Relaxed structures: P6222 NbGe2(0001) on Fd-3m YNi2(111)

1 cell of NbGe2(0001) on 1 of YNi2(111), with [2-1-10] along [10-1]; the film is strained by +1.3% and +1.3% in the plane and −0.4% along its normal. The learned potential PET-MAD placed the film on the substrate, for up to three pairs of terminations. DFT then relaxed up to 6 Å on each side of the interface, with the rest of the substrate held and the rest of the film rigid, and the same atoms of each slab alone.

The interface (12 Ge, 6 Nb, 12 Ni and 6 Y atoms), relaxed in r2SCAN+rVV10:
36
Lattice="5.0211 0 0 -2.5106 4.3484 0 0 0 38.4" pbc="T T F"
Y 0.013 2.9 6.737
Ni 1.253 0.721 8.253
Ni 3.764 0.725 8.253
Ni 2.513 2.896 8.254
Y 0.002 2.898 9.78
Ni 2.511 1.449 10.276
Y 2.51 4.346 10.786
Ni 2.511 0 12.312
Ni -1.255 2.174 12.312
Ni 1.255 2.174 12.312
Y 2.493 4.333 13.865
Ni -0.028 2.875 14.345
Y 2.491 1.432 14.873
Ni 1.234 3.586 16.338
Ni -0.015 1.439 16.38
Ni -1.274 3.598 16.363
Y 2.535 1.383 17.989
Ni 2.461 4.312 18.35
Ge 3.209 3.035 20.293
Ge 0.775 4.226 20.288
Nb 0.602 1.519 20.481
Ge 1.987 0.812 22.593
Ge -0.637 2.22 22.645
Nb 1.927 3.706 22.668
Ge 4.413 0.811 24.895
Ge 1.93 2.213 24.878
Nb -0.599 3.696 24.891
Ge 3.169 0.095 27.137
Nb 0.66 1.52 27.138
Ge 3.177 2.944 27.137
Nb 1.918 3.696 29.343
Ge 1.936 0.843 29.388
Ge -0.606 2.203 29.387
Nb -0.588 3.695 31.468
Ge 4.471 0.786 31.691
Ge 1.886 2.268 31.688

The strained slab of P6222 NbGe2(0001) alone (12 Ge and 6 Nb atoms), relaxed in r2SCAN+rVV10:
18
Lattice="5.0211 0 0 -2.5106 4.3484 0 0 0 25.6" pbc="T T F"
Ge 3.053 3.014 7.047
Ge 0.665 4.262 7.049
Nb 0.605 1.462 7.293
Ge 1.927 0.738 9.369
Ge -0.717 2.189 9.367
Nb 1.861 3.638 9.484
Ge 4.354 0.776 11.669
Ge 1.877 2.152 11.67
Nb -0.651 3.638 11.672
Ge 3.112 0.038 13.922
Nb 0.603 1.463 13.922
Ge 3.12 2.887 13.922
Nb 1.861 3.639 16.127
Ge 1.879 0.785 16.173
Ge -0.663 2.146 16.171
Nb -0.645 3.638 18.253
Ge 4.414 0.729 18.476
Ge 1.829 2.211 18.473

The interface (12 Ge, 6 Nb, 12 Ni and 6 Y atoms), relaxed in r2SCAN+rVV10:
36
Lattice="5.0211 0 0 -2.5106 4.3484 0 0 0 38.4" pbc="T T F"
Ni 1.246 0.717 7.324
Ni 3.77 0.719 7.323
Ni 2.508 2.905 7.323
Y -0.001 2.897 8.386
Ni 2.51 1.448 9.264
Y 2.51 4.346 9.71
Ni -1.246 2.18 11.244
Ni 1.243 2.181 11.245
Ni -0.001 4.334 11.245
Y 4.993 0.017 12.778
Ni -0.032 2.92 13.288
Y 2.475 1.472 13.751
Ni -0.071 1.497 15.338
Ni -1.33 3.67 15.337
Ni 1.184 3.673 15.339
Y 2.4 1.532 16.799
Ni 4.884 0.055 17.389
Y -0.129 2.959 17.908
Ge 1.125 0.72 19.447
Ge 3.651 0.797 19.516
Nb 2.287 2.936 20.102
Ge 0.821 3.508 22.132
Nb 0.873 0.633 22.193
Ge 3.448 2.087 22.197
Nb 3.408 0.624 24.427
Ge 0.875 2.107 24.405
Ge -1.613 3.518 24.412
Ge -0.369 1.378 26.669
Nb 2.143 2.803 26.67
Ge -0.361 4.227 26.67
Nb 0.89 0.631 28.875
Ge 3.419 2.125 28.92
Ge 0.877 3.486 28.919
Nb 3.405 0.629 31.001
Ge 0.933 2.069 31.224
Ge -1.653 3.551 31.221

The interface (12 Ge, 6 Nb, 12 Ni and 6 Y atoms), relaxed in r2SCAN+rVV10:
36
Lattice="5.0211 0 0 -2.5106 4.3484 0 0 0 38.4" pbc="T T F"
Ni 0.004 0.003 6.679
Y 0.005 2.894 6.763
Ni 1.272 0.734 8.507
Ni 3.747 0.733 8.506
Ni 2.511 2.877 8.506
Y 0 2.897 9.96
Ni 2.51 1.449 10.538
Y 2.51 4.345 11.003
Ni 2.511 0 12.552
Ni -1.255 2.174 12.552
Ni 1.255 2.174 12.552
Y -0.001 0.006 14.115
Ni 0.002 2.905 14.586
Y 2.512 1.454 15.058
Ni -0.012 1.502 16.609
Ni -1.224 3.62 16.604
Ni 1.215 3.626 16.608
Y 2.502 1.476 18.108
Ge 0.012 0.01 18.613
Nb 0.707 2.52 20.469
Ge 3.362 0.982 20.658
Ge -0.588 3.258 22.612
Ge 1.954 1.814 22.675
Nb 4.552 0.298 22.838
Ge -0.484 1.839 24.941
Nb 2.075 0.325 24.963
Ge 2.09 3.183 24.999
Ge 3.314 1.072 27.221
Nb 0.805 2.497 27.221
Ge -1.699 3.921 27.221
Nb 4.574 0.324 29.426
Ge 2.081 1.819 29.472
Ge -0.461 3.18 29.47
Nb 2.067 0.323 31.552
Ge -0.405 1.763 31.775
Ge 2.031 3.245 31.772
